Relaxed crystal structures

La6N5 (C2/m), relaxed in r2SCAN+rVV10:
{"group": "C2/m", "cell": {"a": 6.483, "b": 11.218, "c": 6.467, "beta": 109.91}, "sites": [["La", "4i", 0.2342, 0, 0.763], ["La", "8j", 0.2416, 0.175, 0.2464], ["N", "2a", 0, 0, 0], ["N", "4g", 0, 0.3245, 0], ["N", "4h", 0, 0.1637, 0.5]]}

La6N5 (P-3m1), relaxed in r2SCAN+rVV10:
{"group": "P-3m1", "cell": {"a": 3.728, "c": 18.822}, "sites": [["La", "2d", "1/3", "2/3", 0.0788], ["La", "2c", 0, 0, 0.2377], ["La", "2d", "1/3", "2/3", 0.6027], ["N", "1a", 0, 0, 0], ["N", "2d", "1/3", "2/3", 0.8321], ["N", "2d", "1/3", "2/3", 0.3365]]}

DyP (Fm-3m), relaxed in r2SCAN+rVV10:
{"group": "Fm-3m", "cell": {"a": 5.645}, "sites": [["Dy", "4a", 0, 0, 0], ["P", "4b", 0.5, 0.5, 0.5]]}

Y4Bi3 (I-43d), relaxed in r2SCAN+rVV10:
{"group": "I-43d", "cell": {"a": 9.363}, "sites": [["Y", "16c", 0.074, 0.074, 0.074], ["Bi", "12a", 0.375, 0, 0.25]]}
